Relaxed structures from a DFT study of an adatom of Ga on free-standing monolayer GaTe

They can include metastable forms and reference structures, such as a clean host or a free molecule. Learned potentials proposed many of the starting structures, and made any amorphous part.

A slab (Ga73Te72, charge +1), relaxed in r2SCAN+rVV10:
145
Lattice="24.3866 0 0 -12.1933 21.1194 0 0 0 21" pbc="T T F"
Te 0 2.382 7.043
Te -10.129 19.926 7.043
Te 10.13 19.927 7.044
Te 8.136 2.347 7.094
Te 12.193 2.345 7.094
Te 16.251 2.347 7.096
Te 4.079 2.354 7.066
Te 20.307 2.354 7.07
Te -2.038 5.877 7.088
Te 2.038 5.879 7.085
Te 6.101 5.87 7.093
Te 10.163 5.866 7.094
Te 14.223 5.866 7.095
Te 18.285 5.869 7.095
Te -4.066 9.387 7.094
Te 0 9.39 7.09
Te 4.065 9.389 7.093
Te 8.128 9.385 7.094
Te 12.193 9.383 7.094
Te 16.258 9.384 7.094
Te -6.094 12.901 7.093
Te -2.032 12.905 7.094
Te 2.031 12.905 7.094
Te 6.094 12.902 7.093
Te 10.159 12.898 7.093
Te 14.227 12.898 7.093
Te -8.119 16.413 7.084
Te -4.06 16.422 7.09
Te 0 16.424 7.095
Te 4.059 16.422 7.091
Te 8.118 16.413 7.084
Te 12.194 16.407 7.064
Te -6.082 19.943 7.087
Te -2.028 19.944 7.093
Te 2.029 19.944 7.095
Te 6.082 19.944 7.088
Ga 0.001 -0.001 8.187
Ga 4.078 0.007 8.312
Ga 20.309 0.006 8.315
Ga 2.046 3.527 8.311
Ga 6.109 3.525 8.347
Ga 22.342 3.525 8.315
Ga 0 7.048 8.345
Ga 12.193 14.064 8.346
Ga -6.089 17.594 8.345
Ga 6.088 17.594 8.344
Ga 10.161 17.581 8.308
Ga 14.225 17.582 8.31
Ga 8.142 0.002 8.354
Ga 12.193 0.001 8.358
Ga 16.245 0.003 8.355
Ga 10.167 3.523 8.357
Ga 14.219 3.523 8.358
Ga 18.277 3.526 8.351
Ga 4.073 7.047 8.353
Ga 8.136 7.041 8.357
Ga 12.193 7.039 8.358
Ga 16.25 7.041 8.357
Ga 20.313 7.046 8.355
Ga -2.034 10.561 8.356
Ga 2.033 10.561 8.355
Ga 6.098 10.557 8.357
Ga 10.162 10.55 8.356
Ga 14.225 10.551 8.356
Ga 18.288 10.557 8.357
Ga -4.063 14.076 8.355
Ga 0 14.078 8.357
Ga 4.062 14.076 8.356
Ga 8.126 14.067 8.352
Ga 16.261 14.066 8.352
Ga -2.03 17.598 8.356
Ga 2.029 17.598 8.356
Ga -0.004 0.002 10.6
Ga 4.13 0.049 10.741
Ga 20.257 0.05 10.744
Ga 22.279 3.549 10.745
Ga 2.107 3.551 10.74
Ga 10.17 17.515 10.737
Ga 14.215 17.515 10.739
Ga 8.144 0.003 10.781
Ga 12.193 0.001 10.785
Ga 16.243 0.004 10.782
Ga 6.126 3.536 10.776
Ga 10.17 3.524 10.784
Ga 14.216 3.524 10.785
Ga 18.261 3.535 10.779
Ga -0.001 7.047 10.77
Ga 4.076 7.049 10.78
Ga 8.138 7.043 10.784
Ga 12.193 7.039 10.785
Ga 16.249 7.043 10.785
Ga 20.311 7.048 10.782
Ga 10.161 10.548 10.783
Ga 14.225 10.548 10.783
Ga -2.033 10.561 10.783
Ga 2.033 10.56 10.783
Ga 6.098 10.557 10.784
Ga 18.288 10.557 10.785
Ga 12.193 14.043 10.774
Ga -4.063 14.077 10.782
Ga 0 14.078 10.783
Ga 4.063 14.077 10.782
Ga 8.125 14.064 10.779
Ga 16.261 14.064 10.779
Ga -6.091 17.594 10.77
Ga -2.031 17.597 10.783
Ga 2.03 17.598 10.783
Ga 6.09 17.594 10.77
Te 0.001 2.333 11.925
Te 10.173 19.949 11.921
Te -10.173 19.95 11.918
Te 8.136 2.347 12.045
Te 12.193 2.345 12.05
Te 16.25 2.347 12.047
Te 4.081 2.356 12.044
Te 20.305 2.355 12.048
Te -2.031 5.863 12.035
Te 2.032 5.863 12.033
Te 6.101 5.87 12.045
Te 10.162 5.866 12.049
Te 14.224 5.866 12.05
Te 18.285 5.87 12.047
Te -4.064 9.387 12.048
Te 0 9.382 12.043
Te 4.063 9.387 12.048
Te 8.128 9.385 12.049
Te 12.193 9.384 12.049
Te 16.258 9.385 12.049
Te -6.095 12.905 12.046
Te -2.032 12.905 12.045
Te 2.032 12.905 12.046
Te 6.095 12.905 12.047
Te 10.159 12.898 12.044
Te 14.228 12.898 12.044
Te -8.132 16.427 12.032
Te -4.069 16.427 12.042
Te 0 16.424 12.046
Te 4.067 16.427 12.043
Te 8.131 16.427 12.032
Te 12.192 16.404 12.041
Te -6.099 19.945 12.033
Te -2.032 19.943 12.048
Te 2.031 19.943 12.048
Te 6.099 19.945 12.034
Ga 12.19 21.112 13.957

A slab (Ga73Te72, charge +1), relaxed in r2SCAN+rVV10:
145
Lattice="24.3866 0 0 -12.1933 21.1194 0 0 0 21" pbc="T T F"
Te 4.077 2.348 7.105
Te 8.133 2.348 7.109
Te 12.191 2.348 7.109
Te 16.247 2.348 7.104
Te 0.011 2.354 7.083
Te 20.314 2.354 7.08
Te -2.031 5.894 7.072
Te 2.039 5.878 7.106
Te 6.101 5.87 7.111
Te 10.162 5.869 7.111
Te 14.223 5.87 7.11
Te 18.286 5.879 7.104
Te -4.066 9.395 7.106
Te 0.004 9.395 7.106
Te 4.068 9.39 7.109
Te 8.13 9.387 7.11
Te 12.193 9.387 7.11
Te 16.257 9.39 7.108
Te -6.095 12.908 7.108
Te -2.031 12.91 7.107
Te 2.033 12.908 7.108
Te 6.096 12.904 7.108
Te 10.162 12.903 7.109
Te 14.228 12.904 7.107
Te -8.122 16.421 7.105
Te -4.061 16.426 7.107
Te -0.001 16.426 7.107
Te 4.06 16.421 7.106
Te 8.123 16.417 7.103
Te 12.201 16.417 7.103
Te -10.137 19.935 7.072
Te -6.088 19.946 7.106
Te -2.031 19.947 7.108
Te 2.025 19.946 7.106
Te 6.075 19.934 7.071
Te 10.163 19.936 7.079
Ga -2.031 3.544 8.295
Ga 2.043 3.527 8.336
Ga 18.281 3.527 8.333
Ga 10.162 17.589 8.332
Ga -12.173 21.109 8.295
Ga 8.111 21.109 8.294
Ga 8.135 0.003 8.37
Ga 12.189 0.003 8.37
Ga 6.11 3.526 8.37
Ga 10.162 3.525 8.372
Ga 14.214 3.526 8.369
Ga 4.076 7.049 8.37
Ga 8.134 7.043 8.374
Ga 12.19 7.043 8.373
Ga 16.248 7.049 8.369
Ga -4.063 7.051 8.355
Ga 0.001 7.051 8.356
Ga -6.1 10.565 8.37
Ga -2.031 10.567 8.367
Ga 2.037 10.565 8.37
Ga 6.101 10.559 8.372
Ga 10.162 10.556 8.372
Ga 14.223 10.559 8.371
Ga -8.126 14.076 8.37
Ga -4.063 14.081 8.369
Ga 0.001 14.081 8.37
Ga 4.064 14.076 8.37
Ga 8.128 14.068 8.368
Ga 12.196 14.068 8.368
Ga -10.152 17.596 8.354
Ga -6.091 17.598 8.366
Ga -2.031 17.6 8.369
Ga 2.028 17.598 8.367
Ga 6.09 17.596 8.354
Ga -8.12 21.116 8.355
Ga 4.057 21.116 8.354
Ga -2.031 3.581 10.715
Ga -12.142 21.09 10.715
Ga 8.081 21.092 10.714
Ga 4.08 -0.001 10.783
Ga 8.136 0.003 10.797
Ga 12.189 0.003 10.797
Ga 16.245 -0.001 10.782
Ga 6.12 3.53 10.797
Ga 10.162 3.526 10.799
Ga 14.204 3.53 10.796
Ga 2.136 3.58 10.765
Ga 18.189 3.58 10.762
Ga 8.135 7.044 10.801
Ga 12.189 7.044 10.8
Ga -4.068 7.055 10.783
Ga 0.006 7.055 10.784
Ga 4.084 7.057 10.797
Ga 16.24 7.057 10.796
Ga -6.1 10.565 10.796
Ga -2.031 10.567 10.793
Ga 2.038 10.565 10.797
Ga 6.102 10.559 10.799
Ga 10.162 10.554 10.799
Ga 14.223 10.559 10.797
Ga -8.126 14.075 10.796
Ga -4.063 14.081 10.796
Ga 0 14.081 10.796
Ga 4.064 14.076 10.797
Ga 8.126 14.057 10.795
Ga 12.198 14.057 10.795
Ga 10.162 17.483 10.762
Ga -10.151 17.589 10.782
Ga -6.09 17.597 10.792
Ga -2.031 17.6 10.796
Ga 2.028 17.598 10.793
Ga 6.089 17.59 10.782
Te 0.007 2.351 11.95
Te 20.317 2.352 11.95
Te -2.031 5.87 12.046
Te -10.159 19.946 12.045
Te 6.098 19.947 12.044
Te 10.162 19.94 11.952
Te 4.081 2.343 12.059
Te 8.135 2.347 12.064
Te 12.19 2.347 12.064
Te 16.244 2.344 12.057
Te 2.037 5.884 12.058
Te 6.101 5.87 12.063
Te 10.162 5.868 12.064
Te 14.223 5.87 12.062
Te 18.287 5.883 12.056
Te -4.063 9.388 12.054
Te 0.001 9.389 12.055
Te 4.067 9.393 12.064
Te 8.13 9.388 12.064
Te 12.194 9.388 12.063
Te 16.257 9.393 12.063
Te -6.094 12.909 12.06
Te -2.031 12.908 12.059
Te 2.032 12.909 12.06
Te 6.094 12.904 12.063
Te 10.162 12.903 12.062
Te 14.23 12.904 12.063
Te -8.127 16.428 12.054
Te -4.063 16.427 12.059
Te 0.001 16.428 12.059
Te 4.065 16.428 12.054
Te 8.119 16.416 12.056
Te 12.206 16.416 12.056
Te -6.095 19.947 12.054
Te -2.031 19.946 12.061
Te 2.034 19.947 12.054
Ga 22.352 1.169 13.929

A slab (Ga73Te72, net moment 1 μB), relaxed in r2SCAN+rVV10:
145
Lattice="24.3866 0 0 -12.1933 21.1194 0 0 0 21" pbc="T T F"
Te 8.133 2.35 7.043
Te 16.254 2.35 7.042
Te 0 2.367 7.034
Te 4.074 2.368 7.001
Te 12.194 2.351 7.034
Te 20.312 2.368 6.999
Te -2.036 5.867 7.042
Te 2.037 5.867 7.043
Te 6.098 5.873 7.042
Te 10.165 5.871 7.04
Te 14.223 5.871 7.04
Te 18.29 5.873 7.042
Te 0.001 9.383 7.05
Te 8.13 9.392 7.043
Te 12.194 9.39 7.049
Te 16.257 9.392 7.043
Te -6.097 12.905 7.045
Te -2.029 12.904 7.048
Te 2.031 12.904 7.048
Te 6.099 12.905 7.046
Te 10.159 12.907 7.049
Te 14.229 12.907 7.049
Te -4.062 16.427 7.041
Te 0.001 16.425 7.047
Te 4.064 16.427 7.041
Te 12.193 16.424 7.029
Te -10.145 19.939 7.038
Te -6.077 19.944 7.019
Te -2.03 19.946 7.036
Te 2.031 19.946 7.036
Te 6.078 19.944 7.018
Te 10.145 19.939 7.037
Te -4.063 9.387 7.052
Te 4.065 9.387 7.053
Te -8.123 16.422 7.052
Te 8.126 16.423 7.054
Ga 0 0.005 8.224
Ga 4.091 0.024 8.272
Ga 8.136 0.001 8.295
Ga 12.194 0.004 8.299
Ga 16.253 0.001 8.295
Ga 20.296 0.025 8.272
Ga 2.05 3.519 8.296
Ga 6.097 3.524 8.293
Ga 10.168 3.525 8.299
Ga 14.22 3.525 8.299
Ga 18.29 3.524 8.292
Ga 22.336 3.519 8.296
Ga -4.065 7.039 8.306
Ga 0 7.033 8.31
Ga 4.067 7.039 8.306
Ga 8.133 7.044 8.304
Ga 12.194 7.041 8.303
Ga 16.254 7.044 8.303
Ga -6.098 10.56 8.308
Ga -2.029 10.559 8.31
Ga 2.03 10.559 8.31
Ga 6.099 10.56 8.308
Ga 10.161 10.56 8.307
Ga 14.227 10.56 8.307
Ga -8.125 14.073 8.309
Ga -4.064 14.08 8.306
Ga 0.001 14.078 8.307
Ga 4.065 14.08 8.307
Ga 8.127 14.073 8.31
Ga 12.194 14.081 8.311
Ga -6.088 17.608 8.297
Ga -2.032 17.603 8.301
Ga 2.033 17.603 8.301
Ga 6.09 17.609 8.298
Ga 10.166 17.592 8.294
Ga 14.222 17.59 8.292
Ga -0.001 0.019 10.642
Ga 4.121 0.045 10.71
Ga 8.14 0.001 10.722
Ga 12.194 0.004 10.729
Ga 16.249 0.001 10.722
Ga 20.269 0.044 10.711
Ga 2.059 3.524 10.73
Ga 6.106 3.521 10.721
Ga 10.17 3.524 10.726
Ga 14.218 3.524 10.726
Ga 18.282 3.521 10.72
Ga 22.328 3.525 10.73
Ga 0 7.036 10.741
Ga 4.067 7.036 10.733
Ga 8.133 7.044 10.732
Ga 12.194 7.04 10.73
Ga 16.254 7.044 10.732
Ga 20.321 7.036 10.732
Ga -6.097 10.559 10.735
Ga -2.029 10.559 10.736
Ga 2.03 10.559 10.737
Ga 6.099 10.559 10.736
Ga 10.161 10.558 10.734
Ga 14.227 10.558 10.733
Ga -8.123 14.068 10.736
Ga -4.063 14.081 10.735
Ga 0.001 14.079 10.734
Ga 4.064 14.081 10.736
Ga 8.125 14.068 10.736
Ga 12.195 14.079 10.746
Ga 10.177 17.534 10.723
Ga 14.213 17.531 10.722
Ga -6.086 17.608 10.724
Ga -2.031 17.604 10.729
Ga 2.033 17.604 10.729
Ga 6.088 17.609 10.725
Te -10.168 19.934 11.924
Te 10.171 19.934 11.929
Te 0.001 2.317 11.985
Te 8.137 2.347 11.979
Te 16.252 2.348 11.978
Te 4.08 2.366 12.01
Te 12.194 2.351 11.993
Te 20.308 2.366 12.01
Te -2.038 5.861 12.001
Te 2.039 5.861 12
Te 6.1 5.862 11.987
Te 10.166 5.867 11.992
Te 14.222 5.867 11.992
Te 18.288 5.862 11.986
Te -4.063 9.382 11.99
Te 0 9.387 12.001
Te 4.065 9.382 11.991
Te 8.131 9.39 11.997
Te 12.194 9.385 11.991
Te 16.256 9.39 11.997
Te -6.094 12.904 12
Te -2.029 12.906 11.996
Te 2.031 12.906 11.996
Te 6.096 12.904 12
Te 10.158 12.902 11.999
Te 14.231 12.902 11.998
Te -8.119 16.425 11.986
Te -4.064 16.433 11.992
Te 0.001 16.429 11.987
Te 4.065 16.433 11.993
Te 8.121 16.426 11.986
Te 12.194 16.424 12.041
Te -6.08 19.95 11.993
Te -2.032 19.949 11.99
Te 2.034 19.95 11.989
Te 6.082 19.951 11.993
Ga 12.205 20.67 14.001

A slab (Ga73Te72, net moment 1 μB), relaxed in r2SCAN+rVV10:
145
Lattice="24.3866 0 0 -12.1933 21.1194 0 0 0 21" pbc="T T F"
Te 0.002 2.35 7.024
Te 4.075 2.34 7.015
Te 8.128 2.345 7.024
Te 12.194 2.345 7.024
Te 16.245 2.34 7.012
Te 20.319 2.35 7.019
Te -2.032 5.881 7.026
Te 2.034 5.879 7.014
Te 6.096 5.866 7.031
Te 10.161 5.867 7.025
Te 14.226 5.865 7.031
Te 18.289 5.882 7.011
Te -4.067 9.387 7.026
Te 0.003 9.386 7.026
Te 4.065 9.386 7.025
Te 8.131 9.385 7.026
Te 12.192 9.385 7.025
Te 16.258 9.386 7.025
Te -6.097 12.906 7.032
Te -2.032 12.908 7.029
Te 2.033 12.906 7.032
Te 6.098 12.906 7.026
Te 10.161 12.907 7.033
Te 14.225 12.907 7.026
Te -8.129 16.423 7.025
Te -4.062 16.424 7.029
Te -0.001 16.424 7.028
Te 4.066 16.422 7.025
Te 8.121 16.419 7.019
Te 12.202 16.42 7.02
Te -10.149 19.938 7.021
Te -6.095 19.947 7.026
Te -2.032 19.945 7.031
Te 2.031 19.947 7.025
Te 6.085 19.938 7.021
Te 10.16 19.945 7.027
Ga 4.071 0.002 8.285
Ga 8.129 0.001 8.287
Ga 12.194 0.001 8.287
Ga 16.252 0.003 8.284
Ga 20.312 0 8.26
Ga -2.035 3.528 8.264
Ga 2.044 3.528 8.274
Ga 6.098 3.516 8.283
Ga 10.161 3.519 8.286
Ga 14.225 3.516 8.284
Ga 18.276 3.529 8.273
Ga 0.007 7.044 8.286
Ga 4.064 7.042 8.285
Ga 8.132 7.04 8.287
Ga 12.191 7.04 8.286
Ga 16.259 7.042 8.284
Ga 20.315 7.044 8.287
Ga -6.098 10.558 8.288
Ga -2.032 10.559 8.288
Ga 2.034 10.558 8.288
Ga 6.098 10.559 8.287
Ga 10.161 10.556 8.287
Ga 14.225 10.559 8.287
Ga -8.13 14.078 8.288
Ga -4.063 14.079 8.29
Ga -0.001 14.08 8.289
Ga 4.067 14.078 8.288
Ga 8.127 14.078 8.288
Ga 12.196 14.078 8.288
Ga -10.159 17.592 8.285
Ga -6.096 17.598 8.288
Ga -2.032 17.597 8.289
Ga 2.033 17.599 8.287
Ga 6.096 17.593 8.283
Ga 10.161 17.589 8.277
Ga -12.183 21.116 8.26
Ga 4.077 0.002 10.713
Ga 8.13 0.001 10.714
Ga 12.193 0.001 10.714
Ga 16.246 0.005 10.712
Ga -2.033 3.547 10.691
Ga 2.074 3.541 10.714
Ga 6.102 3.519 10.71
Ga 10.162 3.518 10.715
Ga 14.223 3.519 10.711
Ga 18.257 3.538 10.715
Ga 0.01 7.046 10.714
Ga 4.067 7.042 10.713
Ga 8.133 7.04 10.713
Ga 12.19 7.04 10.713
Ga 16.257 7.041 10.712
Ga 20.311 7.046 10.715
Ga -2.032 10.559 10.718
Ga 2.034 10.558 10.716
Ga 6.097 10.558 10.716
Ga 10.162 10.555 10.714
Ga 14.226 10.559 10.716
Ga 18.288 10.558 10.715
Ga -4.063 14.079 10.716
Ga 0 14.079 10.716
Ga 4.067 14.077 10.715
Ga 8.127 14.074 10.715
Ga 12.196 14.073 10.715
Ga 16.256 14.077 10.715
Ga 10.162 17.544 10.716
Ga -6.095 17.598 10.717
Ga -2.031 17.598 10.716
Ga 2.033 17.599 10.716
Ga 6.094 17.586 10.711
Ga 14.231 17.586 10.713
Ga -12.16 21.105 10.684
Ga 8.099 21.108 10.685
Te 10.163 19.967 11.943
Te -0.019 2.332 11.958
Te 4.082 2.342 11.985
Te 8.127 2.347 11.976
Te 12.197 2.347 11.975
Te 16.242 2.343 11.986
Te 20.35 2.329 11.969
Te -2.033 5.872 11.97
Te 2.038 5.879 11.986
Te 6.098 5.866 11.969
Te 10.161 5.867 11.975
Te 14.224 5.866 11.968
Te 18.284 5.88 11.986
Te -4.068 9.386 11.978
Te 0.004 9.385 11.979
Te 4.065 9.383 11.976
Te 8.131 9.384 11.976
Te 12.192 9.384 11.976
Te 16.257 9.383 11.975
Te -6.097 12.905 11.973
Te -2.031 12.907 11.978
Te 2.034 12.905 11.973
Te 6.099 12.906 11.977
Te 10.162 12.904 11.972
Te 14.224 12.906 11.977
Te -8.129 16.422 11.979
Te -4.062 16.424 11.978
Te 0 16.425 11.977
Te 4.067 16.422 11.978
Te 8.118 16.414 11.988
Te 12.206 16.413 11.988
Te -10.154 19.941 11.97
Te -6.093 19.948 11.978
Te -2.032 19.947 11.972
Te 2.03 19.948 11.977
Te 6.09 19.941 11.968
Ga 22.369 1.143 13.989

A slab (Ga73Te72, charge +1), relaxed in HSE06:
145
Lattice="24.5458 0 0 -12.2729 21.2573 0 0 0 21" pbc="T T F"
Te 0 2.397 7.019
Te 4.104 2.37 7.042
Te 20.441 2.37 7.042
Te 12.273 16.517 7.041
Te -10.197 20.059 7.019
Te 10.197 20.059 7.019
Te 8.188 2.363 7.064
Te 12.273 2.361 7.064
Te 16.358 2.363 7.064
Te -2.05 5.917 7.058
Te 2.05 5.917 7.059
Te 6.14 5.909 7.064
Te 10.229 5.906 7.064
Te 14.316 5.906 7.063
Te 18.405 5.909 7.064
Te 8.181 9.448 7.065
Te 12.273 9.446 7.063
Te 16.364 9.448 7.064
Te -4.092 9.451 7.066
Te 0 9.453 7.064
Te 4.092 9.451 7.066
Te -6.134 12.988 7.065
Te -2.045 12.991 7.067
Te 2.045 12.991 7.067
Te 6.134 12.988 7.066
Te 10.225 12.984 7.064
Te 14.32 12.984 7.063
Te -8.173 16.522 7.057
Te -4.087 16.531 7.064
Te 0 16.533 7.067
Te 4.086 16.531 7.064
Te 8.173 16.523 7.058
Te -6.123 20.074 7.058
Te -2.042 20.075 7.066
Te 2.042 20.076 7.066
Te 6.123 20.074 7.058
Ga 0 0 8.156
Ga 4.105 0.007 8.279
Ga 8.193 0.003 8.317
Ga 12.273 0.003 8.32
Ga 16.353 0.004 8.317
Ga 20.44 0.007 8.279
Ga 10.233 3.547 8.318
Ga 14.312 3.547 8.318
Ga 2.058 3.551 8.279
Ga 6.149 3.55 8.311
Ga 18.396 3.55 8.311
Ga 22.487 3.551 8.279
Ga 0 7.094 8.31
Ga 4.099 7.093 8.317
Ga 8.188 7.088 8.318
Ga 12.273 7.086 8.319
Ga 16.357 7.088 8.318
Ga 20.446 7.093 8.317
Ga -2.047 10.631 8.32
Ga 2.047 10.631 8.32
Ga 6.139 10.627 8.321
Ga 10.228 10.621 8.318
Ga 14.317 10.621 8.318
Ga 18.407 10.627 8.32
Ga -4.09 14.169 8.32
Ga 0 14.171 8.321
Ga 4.089 14.169 8.32
Ga 8.179 14.16 8.317
Ga 12.273 14.156 8.31
Ga 16.366 14.16 8.317
Ga -6.129 17.71 8.309
Ga -2.043 17.714 8.32
Ga 2.043 17.714 8.32
Ga 6.129 17.71 8.31
Ga 10.226 17.698 8.278
Ga 14.319 17.698 8.278
Ga 0 0 10.591
Ga 4.157 0.048 10.733
Ga 20.388 0.048 10.733
Ga 2.12 3.576 10.734
Ga 22.426 3.576 10.734
Ga 10.236 17.632 10.732
Ga 14.31 17.632 10.732
Ga 8.196 0.005 10.769
Ga 12.273 0.003 10.773
Ga 16.349 0.005 10.77
Ga 10.236 3.548 10.77
Ga 14.309 3.548 10.77
Ga 6.168 3.561 10.765
Ga 18.377 3.561 10.765
Ga 0 7.093 10.761
Ga 4.103 7.095 10.77
Ga 8.191 7.09 10.771
Ga 12.273 7.086 10.771
Ga 16.354 7.09 10.77
Ga 20.443 7.095 10.77
Ga -2.047 10.63 10.772
Ga 2.046 10.63 10.772
Ga 6.139 10.627 10.773
Ga 10.228 10.618 10.771
Ga 14.318 10.618 10.77
Ga 18.406 10.627 10.772
Ga 12.273 14.134 10.764
Ga -4.09 14.169 10.772
Ga 0 14.171 10.773
Ga 4.09 14.169 10.772
Ga 8.179 14.156 10.769
Ga 16.366 14.156 10.769
Ga -6.13 17.71 10.76
Ga -2.044 17.714 10.772
Ga 2.043 17.714 10.772
Ga 6.13 17.711 10.761
Te 0 2.345 11.909
Te -10.242 20.084 11.907
Te 10.242 20.084 11.907
Te 4.111 2.373 12.025
Te 8.19 2.364 12.026
Te 12.272 2.363 12.029
Te 16.356 2.364 12.026
Te 20.434 2.373 12.025
Te -2.046 5.903 12.018
Te 2.045 5.903 12.018
Te 6.142 5.91 12.026
Te 10.229 5.906 12.028
Te 14.316 5.906 12.028
Te 18.403 5.91 12.026
Te -4.091 9.449 12.028
Te 0 9.444 12.025
Te 4.091 9.449 12.029
Te 8.183 9.447 12.029
Te 12.273 9.445 12.028
Te 16.363 9.447 12.029
Te -6.136 12.99 12.028
Te -2.046 12.99 12.027
Te 2.045 12.99 12.028
Te 6.136 12.99 12.029
Te 10.225 12.982 12.026
Te 14.32 12.982 12.026
Te -8.184 16.534 12.017
Te -4.095 16.535 12.024
Te 0 16.533 12.028
Te 4.094 16.535 12.025
Te 8.183 16.534 12.017
Te 12.273 16.51 12.024
Te -6.138 20.077 12.017
Te -2.045 20.076 12.028
Te 2.044 20.076 12.028
Te 6.138 20.077 12.018
Ga -12.271 21.254 13.981

A slab (Ga73Te72, charge +1), relaxed in HSE06:
145
Lattice="24.5458 0 0 -12.2729 21.2573 0 0 0 21" pbc="T T F"
Te 0.011 2.368 7.036
Te 20.443 2.368 7.036
Te -2.046 5.931 7.028
Te -10.204 20.063 7.029
Te 6.113 20.063 7.028
Te 10.227 20.063 7.038
Te 4.101 2.362 7.062
Te 8.185 2.363 7.064
Te 12.27 2.362 7.064
Te 16.353 2.362 7.061
Te 2.051 5.913 7.062
Te 6.14 5.907 7.066
Te 10.227 5.906 7.066
Te 14.315 5.907 7.066
Te 18.403 5.913 7.061
Te 4.093 9.449 7.064
Te 8.183 9.447 7.066
Te 12.272 9.447 7.066
Te 16.361 9.45 7.064
Te -4.094 9.455 7.061
Te 0.003 9.455 7.061
Te -6.137 12.99 7.063
Te -2.046 12.992 7.062
Te 2.045 12.99 7.063
Te 6.136 12.987 7.065
Te 10.227 12.986 7.067
Te 14.319 12.987 7.064
Te -8.177 16.527 7.061
Te -4.089 16.532 7.062
Te -0.002 16.532 7.062
Te 4.086 16.527 7.061
Te 8.178 16.524 7.062
Te 12.277 16.524 7.062
Te -6.129 20.075 7.061
Te -2.046 20.076 7.063
Te 2.038 20.075 7.061
Ga -2.046 3.565 8.241
Ga -12.253 21.246 8.242
Ga 8.162 21.246 8.241
Ga 8.187 0.001 8.318
Ga 12.268 0.001 8.318
Ga 2.055 3.548 8.287
Ga 6.148 3.548 8.319
Ga 10.227 3.546 8.32
Ga 14.306 3.548 8.318
Ga 18.4 3.548 8.287
Ga -4.092 7.095 8.303
Ga 0.001 7.095 8.304
Ga 4.101 7.093 8.319
Ga 8.186 7.088 8.321
Ga 12.269 7.088 8.321
Ga 16.353 7.093 8.318
Ga -6.141 10.632 8.318
Ga -2.046 10.634 8.314
Ga 2.049 10.632 8.318
Ga 6.14 10.627 8.32
Ga 10.227 10.624 8.322
Ga 14.315 10.626 8.32
Ga -8.181 14.166 8.318
Ga -4.091 14.171 8.317
Ga 0 14.171 8.317
Ga 4.09 14.166 8.318
Ga 8.18 14.158 8.319
Ga 12.274 14.158 8.319
Ga -10.22 17.708 8.304
Ga -6.132 17.711 8.314
Ga -2.046 17.714 8.317
Ga 2.041 17.711 8.314
Ga 6.128 17.708 8.304
Ga 10.227 17.703 8.289
Ga -8.173 21.253 8.303
Ga 4.082 21.253 8.303
Ga -2.046 3.599 10.686
Ga 2.144 3.599 10.744
Ga 18.311 3.599 10.744
Ga 10.227 17.601 10.745
Ga -12.223 21.229 10.687
Ga 8.132 21.229 10.687
Ga 4.106 -0.002 10.757
Ga 8.188 0.001 10.77
Ga 12.267 0.001 10.77
Ga 16.348 -0.002 10.757
Ga 10.227 3.547 10.772
Ga 6.159 3.551 10.772
Ga 14.296 3.551 10.771
Ga -4.097 7.099 10.757
Ga 0.006 7.099 10.757
Ga 4.109 7.1 10.772
Ga 8.187 7.089 10.774
Ga 12.267 7.089 10.774
Ga 16.345 7.1 10.771
Ga -6.141 10.632 10.77
Ga -2.046 10.634 10.766
Ga 2.05 10.632 10.77
Ga 6.14 10.626 10.773
Ga 10.227 10.622 10.774
Ga 14.314 10.626 10.773
Ga 8.178 14.148 10.772
Ga 12.276 14.148 10.772
Ga -8.181 14.165 10.77
Ga -4.091 14.171 10.769
Ga -0.001 14.172 10.769
Ga 4.09 14.165 10.77
Ga -10.218 17.702 10.757
Ga -6.131 17.711 10.766
Ga -2.046 17.714 10.769
Ga 2.04 17.711 10.766
Ga 6.127 17.702 10.757
Te -0.002 2.361 11.921
Te 20.456 2.361 11.921
Te 10.227 20.079 11.921
Te 4.106 2.357 12.027
Te 8.187 2.361 12.03
Te 12.268 2.361 12.03
Te 16.348 2.357 12.027
Te -2.046 5.905 12.009
Te 2.049 5.92 12.027
Te 6.14 5.907 12.03
Te 10.227 5.905 12.031
Te 14.314 5.907 12.03
Te 18.405 5.92 12.027
Te -4.091 9.448 12.021
Te 0 9.448 12.021
Te 8.182 9.447 12.031
Te 12.273 9.447 12.031
Te 4.092 9.452 12.03
Te 16.362 9.452 12.03
Te -6.135 12.991 12.027
Te -2.046 12.99 12.025
Te 2.044 12.991 12.027
Te 6.133 12.986 12.031
Te 10.227 12.986 12.031
Te 14.322 12.986 12.03
Te -8.181 16.533 12.021
Te -4.091 16.533 12.025
Te 0 16.533 12.025
Te 4.09 16.533 12.021
Te 8.17 16.522 12.028
Te 12.285 16.522 12.028
Te -10.227 20.076 12.009
Te -6.136 20.076 12.021
Te -2.046 20.074 12.026
Te 2.045 20.076 12.021
Te 6.136 20.076 12.009
Ga 22.501 1.18 13.972
